Relaxed structures: Fm-3m CsH(100) on Pm-3m BaSnO3(100)

4 cells of CsH(100) on 5 of BaSnO3(100), with [01-1] along [012]; the film is strained by +3.2% and +3.2% in the plane and −0.2% along its normal. The learned potential PET-MAD placed the film on the substrate, for up to three pairs of terminations. DFT then relaxed up to 6 Å on each side of the interface, with the rest of the substrate held and the rest of the film rigid, and the same atoms of each slab alone.

The interface (25 Ba, 24 Cs, 24 H, 75 O and 25 Sn atoms), relaxed in r2SCAN+rVV10:
173
Lattice="4.1233 8.2465 0 -8.2465 4.1233 0 0 0 50.4" pbc="T T F"
O -2.065 2.06 6.837
O -6.188 6.183 6.837
O -2.065 6.183 6.837
O 2.059 6.183 6.837
O -2.065 10.307 6.837
Ba -8.245 4.122 6.96
Ba -4.122 4.122 6.96
Ba 0.001 4.122 6.96
Ba -4.122 8.245 6.96
Ba 0.001 8.245 6.96
Sn -2.063 2.059 8.875
O 0 2.06 8.897
O -6.184 4.122 8.897
O -2.061 4.122 8.897
Sn -6.186 6.183 8.875
O -4.123 6.183 8.897
Sn -2.063 6.183 8.875
O 0 6.183 8.897
Sn 2.061 6.183 8.875
O -6.184 8.245 8.897
O -2.061 8.245 8.897
O 2.062 8.245 8.897
O -4.123 10.307 8.897
Sn -2.063 10.306 8.875
O 0 10.307 8.897
O -2.063 2.062 10.946
O -6.186 6.185 10.946
O -2.063 6.185 10.946
O 2.061 6.185 10.946
O -2.063 10.309 10.946
Ba -4.126 4.12 10.975
Ba -0.003 4.12 10.975
Ba -4.126 8.244 10.975
Ba -0.002 8.244 10.975
Ba 4.121 8.244 10.975
O -4.123 2.062 13.009
Sn -2.062 2.062 13.009
O 0 2.062 13.009
O -6.185 4.123 13.009
O -2.062 4.123 13.009
O 2.062 4.123 13.009
Sn -6.185 6.185 13.009
O -4.123 6.185 13.009
Sn -2.062 6.185 13.009
O 0 6.185 13.009
Sn 2.062 6.185 13.009
O -2.062 8.247 13.009
O 2.062 8.246 13.009
O -4.123 10.308 13.009
Sn -2.062 10.308 13.009
Ba 0 0 15.071
O -2.062 2.062 15.071
Ba -4.123 4.123 15.071
Ba 0 4.123 15.071
O -6.185 6.185 15.071
O -2.062 6.185 15.071
O 2.062 6.185 15.071
Ba -4.123 8.246 15.071
Ba 0 8.246 15.071
O -2.062 10.308 15.071
O -4.123 2.062 17.133
Sn -2.062 2.062 17.133
O 0 2.062 17.133
O -6.185 4.123 17.133
O -2.062 4.123 17.133
O 2.062 4.123 17.133
Sn -6.185 6.185 17.133
O -4.123 6.185 17.133
Sn -2.062 6.185 17.133
O 0 6.185 17.133
Sn 2.062 6.185 17.133
O -2.062 8.247 17.133
O 2.062 8.246 17.133
O -4.123 10.308 17.133
Sn -2.062 10.308 17.133
Ba 0 0 19.194
O -2.062 2.062 19.194
Ba -4.123 4.123 19.194
Ba 0 4.123 19.194
O -6.185 6.185 19.194
O -2.062 6.185 19.194
O 2.062 6.185 19.194
Ba -4.123 8.246 19.194
Ba 0 8.246 19.194
O -2.062 10.308 19.194
O -4.122 2.08 21.229
O -6.195 4.127 21.232
O -4.119 6.191 21.247
O -2.045 8.254 21.231
O 2.066 8.253 21.248
O -4.118 10.3 21.231
Sn -2.058 10.314 21.218
Sn -2.067 2.072 21.263
O -0.004 2.068 21.282
O -2.056 4.137 21.28
Sn -6.184 6.181 21.262
Sn -2.054 6.199 21.262
O 0.011 6.191 21.277
Sn 2.074 6.187 21.26
O -6.182 8.244 21.279
O -2.053 10.316 23.249
Ba -0.024 0.032 23.323
O -2.131 2.037 23.33
Ba -4.091 4.165 23.329
O -6.134 6.127 23.33
O 2.135 6.234 23.325
O -2.089 6.265 23.329
Ba -4.138 8.226 23.322
Ba 0.038 8.238 23.321
Ba 0.006 4.134 23.366
O 0.018 2.019 25.23
Sn -2.048 10.326 25.215
O -2.106 4.13 25.263
O -0.001 6.257 25.252
O -6.12 8.276 25.258
Sn -2.021 2.093 25.396
Sn -6.194 6.223 25.392
O -4.107 6.203 25.394
Sn -2.031 6.18 25.394
Sn 2.041 6.188 25.387
O 2.077 8.261 25.397
O -6.154 4.081 25.501
O -2.073 8.321 25.503
O -4.063 10.342 25.498
O -0.038 10.31 25.507
H -1.988 2.1 27.242
H -6.208 6.242 27.209
H -2.003 6.183 27.239
H 2.009 6.172 27.234
Cs -4.198 8.266 27.53
Cs 0.021 0.046 27.573
Cs -3.999 4.19 27.582
Cs 0.024 8.251 27.572
Cs 0.702 5.098 29.915
H -4.412 10.557 30.652
H -2.481 4.37 30.84
H -6.457 6.44 30.843
H -0.369 8.674 30.821
Cs -1.486 1.413 30.878
Cs -5.606 3.409 31.022
Cs -3.255 7.373 31.05
H -1.376 1.305 33.951
H -5.499 3.367 33.951
Cs -2.407 4.398 33.951
H 0.686 5.429 33.951
Cs -6.53 6.459 33.951
H -3.437 7.49 33.951
Cs -0.345 8.521 33.951
Cs -4.468 10.583 33.951
Cs -1.376 1.305 37.101
Cs -5.499 3.367 37.101
H -2.407 4.398 37.101
Cs 0.686 5.429 37.101
H -6.53 6.459 37.101
Cs -3.437 7.49 37.101
H -0.345 8.521 37.101
H -4.468 10.583 37.101
H -1.383 1.301 40.281
H -5.506 3.363 40.281
Cs -2.395 4.407 40.26
H 0.679 5.425 40.281
Cs -6.519 6.468 40.26
H -3.445 7.486 40.281
Cs -0.334 8.53 40.26
Cs -4.457 10.592 40.26
H -2.41 4.389 43.342
H -6.534 6.45 43.342
H -0.349 8.512 43.342
H -4.472 10.574 43.342
Cs -1.377 1.303 43.409
Cs -5.5 3.365 43.409
Cs 0.685 5.427 43.409
Cs -3.438 7.488 43.409

The strained slab of Fm-3m CsH(100) alone (24 Cs and 24 H atoms), relaxed in r2SCAN+rVV10:
48
Lattice="4.1233 8.2465 0 -8.2465 4.1233 0 0 0 30.24" pbc="T T F"
Cs -2.25 4.59 7.221
Cs -6.368 6.645 7.233
Cs -0.174 8.713 7.225
Cs -4.312 10.763 7.218
H -1.207 1.49 7.302
H -5.354 3.534 7.312
H 0.834 5.612 7.305
H -3.282 7.662 7.312
H -2.258 4.583 10.341
H -4.317 10.759 10.34
Cs -1.204 1.495 10.389
Cs -5.347 3.536 10.4
Cs 0.837 5.611 10.392
H -6.378 6.629 10.358
Cs -3.273 7.678 10.395
H -0.176 8.694 10.35
H -1.211 1.491 13.564
H -5.335 3.553 13.564
Cs -2.242 4.584 13.564
H 0.85 5.614 13.564
Cs -6.366 6.645 13.564
H -3.273 7.676 13.564
Cs -0.181 8.707 13.564
Cs -4.304 10.768 13.564
Cs -1.211 1.491 16.714
Cs -5.335 3.553 16.714
H -2.242 4.584 16.714
Cs 0.85 5.614 16.714
H -6.366 6.645 16.714
Cs -3.273 7.676 16.714
H -0.181 8.707 16.714
H -4.304 10.768 16.714
H -1.219 1.487 19.895
H -5.342 3.549 19.895
Cs -2.231 4.593 19.873
H 0.843 5.611 19.895
Cs -6.354 6.654 19.873
H -3.28 7.672 19.895
Cs -0.169 8.716 19.873
Cs -4.293 10.778 19.873
Cs -1.212 1.489 23.022
Cs -5.336 3.551 23.022
H -2.246 4.574 22.956
Cs 0.849 5.613 23.022
H -6.369 6.636 22.956
Cs -3.274 7.674 23.022
H -0.185 8.698 22.956
H -4.308 10.759 22.956

The interface (25 Ba, 24 Cs, 24 H, 75 O and 25 Sn atoms), relaxed in r2SCAN+rVV10:
173
Lattice="4.1233 8.2465 0 -8.2465 4.1233 0 0 0 50.4" pbc="T T F"
Sn -2.063 2.06 6.726
O -0.001 2.059 6.708
O -6.182 4.122 6.708
O -2.059 4.122 6.708
Sn -6.187 6.184 6.726
O -4.124 6.182 6.708
Sn -2.063 6.184 6.726
O -0.001 6.182 6.708
Sn 2.06 6.184 6.726
O -6.182 8.245 6.708
O -2.059 8.245 6.708
O 2.064 8.245 6.708
O -4.124 10.306 6.708
Sn -2.063 10.307 6.726
O -0.001 10.306 6.708
Ba -4.125 4.12 8.699
Ba -0.002 4.12 8.699
Ba -4.125 8.243 8.699
Ba -0.002 8.243 8.699
Ba 4.122 8.243 8.699
O -2.062 2.061 8.753
O -6.185 6.184 8.753
O -2.062 6.184 8.753
O 2.062 6.184 8.753
O -2.062 10.307 8.753
O -4.123 2.061 10.809
Sn -2.061 2.06 10.815
O 0.001 2.061 10.809
O -6.183 4.122 10.809
O -2.059 4.122 10.809
Sn -6.184 6.183 10.815
O -4.123 6.184 10.809
Sn -2.061 6.183 10.815
O 0.001 6.184 10.809
Sn 2.062 6.183 10.815
O -6.183 8.245 10.809
O -2.059 8.245 10.809
O 2.064 8.245 10.809
O -4.122 10.308 10.809
Sn -2.061 10.306 10.815
Ba 0 0 12.869
O -2.062 2.062 12.869
Ba -4.123 4.123 12.869
Ba 0 4.123 12.869
O -6.185 6.185 12.869
O -2.062 6.185 12.869
O 2.062 6.185 12.869
Ba -4.123 8.246 12.869
Ba 0 8.246 12.869
O -2.062 10.308 12.869
O -4.123 2.062 14.931
Sn -2.062 2.062 14.931
O 0 2.062 14.931
O -6.185 4.123 14.931
O -2.062 4.123 14.931
O 2.062 4.123 14.931
Sn -6.185 6.185 14.931
O -4.123 6.185 14.931
Sn -2.062 6.185 14.931
O 0 6.185 14.931
Sn 2.062 6.185 14.931
O -2.062 8.247 14.931
O 2.062 8.246 14.931
O -4.123 10.308 14.931
Sn -2.062 10.308 14.931
Ba 0 0 16.992
O -2.062 2.062 16.992
Ba -4.123 4.123 16.992
Ba 0 4.123 16.992
O -6.185 6.185 16.992
O -2.062 6.185 16.992
O 2.062 6.185 16.992
Ba -4.123 8.246 16.992
Ba 0 8.246 16.992
O -2.062 10.308 16.992
O -4.123 2.062 19.054
Sn -2.062 2.062 19.054
O 0 2.062 19.054
O -6.185 4.123 19.054
O -2.062 4.123 19.054
O 2.062 4.123 19.054
Sn -6.185 6.185 19.054
O -4.123 6.185 19.054
Sn -2.062 6.185 19.054
O 0 6.185 19.054
Sn 2.062 6.185 19.054
O -2.062 8.247 19.054
O 2.062 8.246 19.054
O -4.123 10.308 19.054
Sn -2.062 10.308 19.054
Ba 0 0.004 21.099
O -2.056 2.061 21.118
Ba -4.121 4.126 21.101
Ba -0.001 4.12 21.095
O -6.186 6.177 21.117
O -2.059 6.174 21.114
O 2.048 6.192 21.111
Ba -4.125 8.243 21.081
Ba 0 8.247 21.098
O -2.056 10.321 21.11
O -6.174 8.244 23.144
O -2.076 8.24 23.125
O -4.125 10.299 23.13
O -4.122 2.061 23.155
Sn -2.062 2.063 23.194
O 0 2.063 23.172
O -6.183 4.128 23.182
O -2.065 4.128 23.173
Sn -6.19 6.184 23.198
O -4.126 6.191 23.169
Sn -2.059 6.182 23.19
O 0 6.185 23.181
Sn 2.058 6.187 23.18
O 2.062 8.245 23.181
Sn -2.057 10.309 23.174
Ba -4.092 8.258 24.998
Ba -4.159 4.112 25.146
Ba -0.013 4.123 25.098
Ba 0.002 8.287 25.133
Ba -4.119 12.332 25.13
O -2.074 2.08 25.235
O 2.104 6.144 25.222
O -2.077 6.224 25.242
O -2.086 10.264 25.204
O -6.178 6.215 25.256
H -0.074 4.246 27.919
H 3.934 8.195 27.935
H -4.127 4.385 28.017
Cs 2.284 5.902 27.998
H 0.272 8.154 27.951
Cs -2.193 2.229 28.12
Cs -2 6.478 28.103
Cs -6.43 5.99 28.189
Cs -1.596 9.984 30.5
H -4.82 8.673 30.723
H -0.857 6.796 31.141
Cs 2.448 7.982 31.11
H -2.718 2.643 31.217
Cs 0.217 3.87 31.152
H -6.938 4.914 31.187
Cs -3.901 5.584 31.262
Cs -2.78 2.715 34.213
H 0.313 3.746 34.213
Cs -6.903 4.777 34.213
H -3.81 5.808 34.213
Cs -0.718 6.838 34.213
H 2.375 7.869 34.213
Cs -4.841 8.9 34.213
H -1.749 9.931 34.213
H -2.78 2.715 37.363
Cs 0.313 3.746 37.363
H -6.903 4.777 37.363
Cs -3.81 5.808 37.363
H -0.718 6.838 37.363
Cs 2.375 7.869 37.363
H -4.841 8.9 37.363
Cs -1.749 9.931 37.363
Cs -2.768 2.724 40.522
H 0.305 3.742 40.544
Cs -6.892 4.786 40.522
H -3.818 5.804 40.544
Cs -0.707 6.847 40.522
H 2.367 7.865 40.544
Cs -4.83 8.909 40.522
H -1.756 9.927 40.544
H -2.784 2.706 43.605
H -6.907 4.768 43.605
H -0.722 6.829 43.605
H -4.845 8.891 43.605
Cs 0.312 3.744 43.671
Cs -3.811 5.806 43.671
Cs 2.373 7.867 43.671
Cs -1.75 9.929 43.671
